Relaxed structures from a DFT study of the etch step (*Si)2(*SiCl)GeCl → the surface without it + GeCl2(g) (GeCl2 leaving, with its neighbour's Cl) on Si0.5Ge0.5(100)-(2×1), with one Cl on each dimer atom

They can include metastable forms and reference structures, such as a clean host or a free molecule. Learned potentials proposed many of the starting structures, and made any amorphous part.

A slab (Cl6Ge27H16Si28), relaxed in r2SCAN+rVV10 with the first 32 atoms held:
77
Lattice="11.0667 0 0 0 11.0667 0 0 0 25" pbc="T T F"
H 3.596 0.844 6.008
H 9.13 0.837 6.005
H 4.705 1.918 6.013
H 10.255 1.961 6.027
H 0.814 3.578 6.035
H 6.37 3.603 6.013
H 1.926 4.693 6.019
H 7.489 4.716 6.039
H 9.122 6.337 6.039
H 3.593 6.367 6
H 4.722 7.495 6.027
H 10.248 7.492 6.04
H 0.82 9.111 6.042
H 6.348 9.117 6.04
H 1.931 10.231 6.012
H 7.464 10.232 6.009
Ge 2.767 0 6.954
Ge 8.3 0 6.954
Si 0 2.767 6.954
Ge 5.533 2.767 6.954
Ge 2.767 5.533 6.954
Si 8.3 5.533 6.954
Si 0 8.3 6.954
Si 5.533 8.3 6.954
Si 1.383 1.383 8.337
Ge 6.917 1.383 8.337
Si 4.15 4.15 8.337
Ge 9.683 4.15 8.337
Si 1.383 6.917 8.337
Si 6.917 6.917 8.337
Ge 4.15 9.683 8.337
Ge 9.683 9.683 8.337
Si 5.524 0.003 9.7
Si 2.731 2.8 9.66
Si 0.071 5.49 9.677
Ge 5.546 5.536 9.724
Si 8.249 8.311 9.679
Ge 11.065 0.032 9.765
Ge 8.326 2.753 9.798
Ge 2.748 8.282 9.754
Ge 9.681 6.874 10.921
Ge 4.103 1.397 11.008
Si 1.388 4.107 11.111
Si 6.953 4.198 11.1
Si 1.372 9.681 11.096
Ge 6.874 9.702 11.126
Si 9.707 1.383 11.221
Ge 4.187 6.93 11.22
Ge 5.537 2.802 12.385
Si 8.337 5.613 12.394
Ge 10.979 8.267 12.387
Si 2.743 11.055 12.388
Si 0.042 2.746 12.543
Ge 2.746 5.488 12.573
Si 5.565 8.345 12.635
Ge 8.307 11.042 12.619
Si 1.346 1.225 13.838
Si 7.247 7.141 13.84
Ge 6.833 1.444 13.943
Ge 9.77 4.277 13.861
Ge 1.24 6.844 13.936
Si 9.465 9.345 13.884
Si 4.074 9.769 13.858
Ge 4.289 4.187 13.957
Ge 2.173 8.82 15.035
Si 0.28 10.429 15.042
Si 4.988 0.469 15.128
Ge 3.234 2.21 15.111
Ge 7.826 3.399 15.073
Si 6.225 5.295 15.096
Si 10.381 6.182 15.191
Cl 5.71 5.735 17.032
Cl 10.956 11.013 16.971
Cl 2.666 2.686 17.148
Cl 8.375 2.962 17.129
Cl 2.664 8.354 17.1
Cl 5.472 11.016 17.053

A slab (Cl6Ge27H16Si28), relaxed in r2SCAN+rVV10 with the first 32 atoms held:
77
Lattice="11.0667 0 0 0 11.0667 0 0 0 25" pbc="T T F"
H 3.596 0.844 6.008
H 9.13 0.837 6.005
H 4.705 1.918 6.013
H 10.255 1.961 6.027
H 0.814 3.578 6.035
H 6.37 3.603 6.013
H 1.926 4.693 6.019
H 7.489 4.716 6.039
H 9.122 6.337 6.039
H 3.593 6.367 6
H 4.722 7.495 6.027
H 10.248 7.492 6.04
H 0.82 9.111 6.042
H 6.348 9.117 6.04
H 1.931 10.231 6.012
H 7.464 10.232 6.009
Ge 2.767 0 6.954
Ge 8.3 0 6.954
Si 0 2.767 6.954
Ge 5.533 2.767 6.954
Ge 2.767 5.533 6.954
Si 8.3 5.533 6.954
Si 0 8.3 6.954
Si 5.533 8.3 6.954
Si 1.383 1.383 8.337
Ge 6.917 1.383 8.337
Si 4.15 4.15 8.337
Ge 9.683 4.15 8.337
Si 1.383 6.917 8.337
Si 6.917 6.917 8.337
Ge 4.15 9.683 8.337
Ge 9.683 9.683 8.337
Si 2.748 2.782 9.656
Si 0.061 5.501 9.692
Ge 5.542 5.532 9.736
Ge 2.737 8.28 9.747
Si 8.238 8.322 9.662
Si 5.54 11.055 9.703
Ge 0.002 0.039 9.774
Ge 8.331 2.759 9.786
Ge 9.642 6.91 10.919
Ge 4.126 1.372 11.011
Si 1.407 4.092 11.091
Si 6.966 4.185 11.102
Si 1.374 9.676 11.104
Ge 6.886 9.686 11.142
Si 9.722 1.43 11.218
Ge 4.143 6.921 11.219
Ge 5.561 2.782 12.386
Si 8.362 5.588 12.396
Ge 10.994 8.239 12.396
Si 2.768 11.027 12.393
Ge 8.333 0.018 12.577
Si 0.079 2.778 12.562
Ge 2.714 5.457 12.597
Si 5.528 8.313 12.607
Si 1.436 1.264 13.84
Si 7.052 6.978 13.841
Ge 6.914 1.479 13.94
Ge 9.97 4.503 13.864
Ge 0.982 6.627 13.923
Si 9.637 9.585 13.897
Si 4.044 9.684 13.863
Ge 4.258 4.113 13.959
Si 0.407 10.535 15.023
Si 5.042 0.413 15.119
Ge 3.297 2.162 15.119
Ge 7.96 3.497 15.116
Si 6.128 5.181 15.07
Si 8.945 7.68 15.087
Ge 2.073 8.68 15.07
Cl 5.662 5.725 16.998
Cl 5.545 10.944 17.037
Cl 10.996 11.057 16.955
Cl 2.65 8.369 17.136
Cl 2.755 2.63 17.162
Cl 8.322 2.97 17.184
